Relaxed surfaces of ZnSnB2O6 (R-3)

Miller indices refer to the conventional cell with roughly a = 4.8 Å, c = 15.2 Å. A slab's termination, or an adsorbate's site, needn't be the most stable one. Unless it was free, the lattice is the bulk crystal's, which may come from another functional.

A (0001) slab (8 B, 24 O, 4 Sn and 4 Zn atoms), relaxed in r2SCAN:
40
Lattice="4.7268 0 0 0 8.1871 0 0 0 24.2382" pbc="T T F"
Zn 0.03 8.165 7.93
O 3.925 1.594 8.3
O 3.736 6.656 8.31
O 1.856 8.056 8.281
O 1.337 2.613 8.398
B 4.724 2.759 8.392
O 1.588 5.682 8.433
B 2.359 6.753 8.362
O 4.047 3.905 8.49
Sn 2.353 1.462 9.635
Sn 0.02 5.354 9.624
O 3.327 0.027 10.779
O 0.686 1.175 10.846
O 0.646 6.987 10.795
B 4.705 8.182 10.839
O 3.065 2.889 10.916
O 1.021 4.086 10.906
B 2.392 4.094 10.888
O 3.083 5.279 10.859
Zn 2.334 6.82 12.067
Zn 0.03 2.732 12.171
O 1.342 5.465 13.332
O 4.025 6.663 13.322
O 1.678 0.189 13.393
B 2.385 1.37 13.399
O 1.717 2.565 13.443
O 4.007 4.273 13.379
B 4.698 5.457 13.35
O 3.763 1.337 13.459
Sn 2.344 4.198 14.615
Sn 0.01 8.089 14.603
O 3.043 5.647 15.748
O 0.775 3.869 15.806
B 2.366 6.792 15.846
O 1.026 6.938 15.84
B 0.005 2.799 15.876
O 3.354 2.896 15.928
O 3.165 7.958 15.939
O 0.508 1.495 15.957
Zn 2.334 1.386 16.308

A (0001) slab with OH added as an adsorbate (16 B, 1 H, 49 O, 8 Sn and 8 Zn atoms, net moment 1 μB), relaxed in r2SCAN with the first 42 atoms held:
82
Lattice="4.7268 8.1871 0 -4.7268 8.1871 0 0 0 24.2382" pbc="T T F"
Zn -4.697 8.165 6.68
Zn 0.03 8.165 6.68
O -0.802 1.594 7.05
O -2.871 8.056 7.031
O 1.856 8.056 7.031
O -0.802 9.781 7.05
O 1.337 2.613 7.148
B -0.003 2.759 7.142
O -0.991 6.656 7.06
O 3.736 6.656 7.06
B -2.368 6.753 7.112
B 2.359 6.753 7.112
O 1.337 10.8 7.148
B -0.003 10.946 7.142
O -0.68 3.905 7.24
O -3.139 5.682 7.183
O 1.588 5.682 7.183
O -0.68 12.092 7.24
Sn 0.02 5.354 8.374
Sn -2.374 9.65 8.385
Sn 2.353 9.65 8.385
Sn 0.02 13.541 8.374
O 0.646 6.987 9.545
O -1.4 8.214 9.529
O 3.327 8.214 9.529
O 0.646 15.174 9.545
B -2.335 4.094 9.638
O -1.644 5.279 9.609
B -0.022 8.182 9.589
B 4.705 8.182 9.589
O -4.041 9.362 9.596
O 0.686 9.362 9.596
B -2.335 12.281 9.638
O -1.644 13.466 9.609
O -1.662 2.889 9.666
O 1.021 4.086 9.656
O -1.662 11.076 9.666
O 1.021 12.273 9.656
Zn -2.393 6.82 10.817
Zn 2.334 6.82 10.817
Zn 0.03 2.732 10.921
Zn 0.03 10.919 10.921
O -0.721 4.274 12.145
B -0.018 5.456 12.118
O 1.351 5.455 12.094
O -0.7 6.658 12.096
O -3.045 8.367 12.123
O 1.667 8.373 12.148
B -2.344 9.553 12.14
B 2.376 9.552 12.145
O -0.716 12.466 12.127
B -0.025 13.65 12.116
O 1.349 13.657 12.108
O -0.696 14.857 12.093
O -0.965 9.522 12.171
O 3.754 9.522 12.187
O -3.014 10.746 12.152
O 1.712 10.75 12.192
Sn 0.032 16.311 13.344
Sn 2.352 4.147 13.364
Sn -2.38 4.182 13.374
Sn -0.018 8.119 13.353
O 0.769 3.881 14.549
O 3.01 5.629 14.514
O -1.72 5.664 14.538
O 0.592 1.5 14.621
B 0.04 2.777 14.598
B -2.378 6.829 14.608
B 2.361 6.793 14.591
O -3.726 6.923 14.612
O 1.015 6.94 14.588
O -1.629 8.006 14.643
O -1.381 10.996 14.594
B -0.013 10.954 14.6
O 0.765 12.034 14.552
O -1.346 2.872 14.663
O 3.165 7.95 14.673
O 0.529 9.662 14.71
Zn 2.35 9.57 15.088
Zn -2.389 9.568 15.532
O -2.536 9.752 17.367
H -2.005 10.471 17.726

A (0001) slab (16 B, 48 O, 8 Sn and 8 Zn atoms), relaxed in r2SCAN with the first 42 atoms held:
80
Lattice="4.7268 8.1871 0 -4.7268 8.1871 0 0 0 24.2382" pbc="T T F"
Zn -4.697 8.165 6.68
Zn 0.03 8.165 6.68
O -0.802 1.594 7.05
O -2.871 8.056 7.031
O 1.856 8.056 7.031
O -0.802 9.781 7.05
O 1.337 2.613 7.148
B -0.003 2.759 7.142
O -0.991 6.656 7.06
O 3.736 6.656 7.06
B -2.368 6.753 7.112
B 2.359 6.753 7.112
O 1.337 10.8 7.148
B -0.003 10.946 7.142
O -0.68 3.905 7.24
O -3.139 5.682 7.183
O 1.588 5.682 7.183
O -0.68 12.092 7.24
Sn 0.02 5.354 8.374
Sn -2.374 9.65 8.385
Sn 2.353 9.65 8.385
Sn 0.02 13.541 8.374
O 0.646 6.987 9.545
O -1.4 8.214 9.529
O 3.327 8.214 9.529
O 0.646 15.174 9.545
B -2.335 4.094 9.638
O -1.644 5.279 9.609
B -0.022 8.182 9.589
B 4.705 8.182 9.589
O -4.041 9.362 9.596
O 0.686 9.362 9.596
B -2.335 12.281 9.638
O -1.644 13.466 9.609
O -1.662 2.889 9.666
O 1.021 4.086 9.656
O -1.662 11.076 9.666
O 1.021 12.273 9.656
Zn -2.393 6.82 10.817
Zn 2.334 6.82 10.817
Zn 0.03 2.732 10.921
Zn 0.03 10.919 10.921
O -0.72 4.272 12.131
B -0.029 5.456 12.102
O 1.342 5.465 12.083
O -0.702 6.662 12.074
O -3.05 8.376 12.144
O 1.677 8.376 12.144
O -0.72 12.459 12.131
B -0.029 13.644 12.102
O 1.342 13.652 12.084
O -0.702 14.85 12.074
O -0.964 9.524 12.211
O 3.763 9.524 12.211
B -2.343 9.556 12.151
B 2.384 9.556 12.151
O -3.011 10.751 12.195
O 1.716 10.751 12.195
Sn -2.384 4.196 13.367
Sn 2.343 4.196 13.367
Sn 0.009 8.088 13.355
Sn 0.009 16.276 13.355
O -1.685 5.645 14.501
O 3.042 5.646 14.5
B 0.004 2.797 14.629
O 0.774 3.868 14.558
B -2.362 6.791 14.599
B 2.365 6.791 14.598
O -3.703 6.936 14.591
O 1.024 6.936 14.591
B 0.003 10.984 14.63
O 0.775 12.055 14.559
O 0.507 1.493 14.711
O -1.373 2.895 14.682
O -1.563 7.956 14.691
O 3.163 7.957 14.691
O 0.506 9.681 14.71
O -1.373 11.083 14.684
Zn -2.393 9.572 15.064
Zn 2.332 9.572 15.064

A (0001) slab (16 B, 48 O, 8 Sn and 8 Zn atoms), relaxed in HSE06+D4 with the first 42 atoms held:
80
Lattice="4.7268 8.1871 0 -4.7268 8.1871 0 0 0 24.2382" pbc="T T F"
Zn -4.697 8.165 6.68
Zn 0.03 8.165 6.68
O -0.802 1.594 7.05
O -2.871 8.056 7.031
O 1.856 8.056 7.031
O -0.802 9.781 7.05
O 1.337 2.613 7.148
B -0.003 2.759 7.142
O -0.991 6.656 7.06
O 3.736 6.656 7.06
B -2.368 6.753 7.112
B 2.359 6.753 7.112
O 1.337 10.8 7.148
B -0.003 10.946 7.142
O -0.68 3.905 7.24
O -3.139 5.682 7.183
O 1.588 5.682 7.183
O -0.68 12.092 7.24
Sn 0.02 5.354 8.374
Sn -2.374 9.65 8.385
Sn 2.353 9.65 8.385
Sn 0.02 13.541 8.374
O 0.646 6.987 9.545
O -1.4 8.214 9.529
O 3.327 8.214 9.529
O 0.646 15.174 9.545
B -2.335 4.094 9.638
O -1.644 5.279 9.609
B -0.022 8.182 9.589
B 4.705 8.182 9.589
O -4.041 9.362 9.596
O 0.686 9.362 9.596
B -2.335 12.281 9.638
O -1.644 13.466 9.609
O -1.662 2.889 9.666
O 1.021 4.086 9.656
O -1.662 11.076 9.666
O 1.021 12.273 9.656
Zn -2.393 6.82 10.817
Zn 2.334 6.82 10.817
Zn 0.03 2.732 10.921
Zn 0.03 10.919 10.921
O -0.723 4.279 12.119
B -0.028 5.457 12.09
O 1.339 5.459 12.073
O -0.694 6.662 12.06
O -3.054 8.385 12.128
O 1.673 8.385 12.128
B -2.342 9.557 12.133
B 2.385 9.557 12.133
O -0.723 12.466 12.119
B -0.028 13.644 12.09
O 1.339 13.646 12.073
O -0.694 14.849 12.06
O -0.968 9.516 12.193
O 3.759 9.516 12.193
O -3 10.752 12.18
O 1.727 10.752 12.18
Sn -2.382 4.198 13.343
Sn 2.344 4.198 13.343
Sn 0.01 8.09 13.325
Sn 0.01 16.277 13.325
O 0.78 3.859 14.525
O -1.694 5.65 14.468
O 3.033 5.65 14.468
O 0.78 12.046 14.525
B 0.008 2.792 14.588
O -1.366 2.892 14.64
B -2.362 6.798 14.561
B 2.365 6.798 14.561
O -3.698 6.95 14.557
O 1.029 6.95 14.557
O -1.562 7.958 14.648
O 3.165 7.958 14.648
B 0.008 10.98 14.588
O -1.366 11.079 14.64
O 0.511 1.494 14.667
O 0.511 9.681 14.667
Zn -2.39 9.573 15.038
Zn 2.336 9.573 15.038

A (0001) slab with OH added as an adsorbate (16 B, 1 H, 49 O, 8 Sn and 8 Zn atoms, net moment 1 μB), relaxed in HSE06+D4 with the first 42 atoms held:
82
Lattice="4.7268 8.1871 0 -4.7268 8.1871 0 0 0 24.2382" pbc="T T F"
Zn -4.697 8.165 6.68
Zn 0.03 8.165 6.68
O -0.802 1.594 7.05
O -2.871 8.056 7.031
O 1.856 8.056 7.031
O -0.802 9.781 7.05
O 1.337 2.613 7.148
B -0.003 2.759 7.142
O -0.991 6.656 7.06
O 3.736 6.656 7.06
B -2.368 6.753 7.112
B 2.359 6.753 7.112
O 1.337 10.8 7.148
B -0.003 10.946 7.142
O -0.68 3.905 7.24
O -3.139 5.682 7.183
O 1.588 5.682 7.183
O -0.68 12.092 7.24
Sn 0.02 5.354 8.374
Sn -2.374 9.65 8.385
Sn 2.353 9.65 8.385
Sn 0.02 13.541 8.374
O 0.646 6.987 9.545
O -1.4 8.214 9.529
O 3.327 8.214 9.529
O 0.646 15.174 9.545
B -2.335 4.094 9.638
O -1.644 5.279 9.609
B -0.022 8.182 9.589
B 4.705 8.182 9.589
O -4.041 9.362 9.596
O 0.686 9.362 9.596
B -2.335 12.281 9.638
O -1.644 13.466 9.609
O -1.662 2.889 9.666
O 1.021 4.086 9.656
O -1.662 11.076 9.666
O 1.021 12.273 9.656
Zn -2.393 6.82 10.817
Zn 2.334 6.82 10.817
Zn 0.03 2.732 10.921
Zn 0.03 10.919 10.921
O -0.725 4.281 12.142
O 1.343 5.448 12.079
B -0.021 5.457 12.11
O -0.699 6.655 12.095
O -3.049 8.375 12.125
O 1.666 8.383 12.121
B -2.343 9.556 12.138
B 2.379 9.552 12.123
O -0.719 12.472 12.117
B -0.025 13.647 12.107
O 1.346 13.652 12.109
O -0.683 14.855 12.076
O -0.969 9.513 12.169
O 3.752 9.515 12.169
O -3.004 10.748 12.152
O 1.721 10.748 12.176
Sn -2.382 4.174 13.347
Sn 2.35 4.161 13.348
Sn -0.002 8.117 13.325
Sn 0.023 16.308 13.313
O 0.774 3.862 14.528
O 3.015 5.636 14.471
O -1.75 5.655 14.533
B 2.359 6.791 14.547
O 1.018 6.951 14.544
O 0.774 12.029 14.524
O 0.579 1.493 14.595
B 0.034 2.771 14.562
O -1.347 2.867 14.623
B -2.37 6.836 14.591
O -3.712 6.951 14.602
O 3.167 7.948 14.627
O -1.608 7.992 14.626
O -1.372 11.012 14.571
B -0.007 10.957 14.565
O 0.526 9.668 14.672
Zn 2.348 9.561 15.056
Zn -2.387 9.574 15.442
O -2.497 9.766 17.315
H -2.016 10.527 17.659
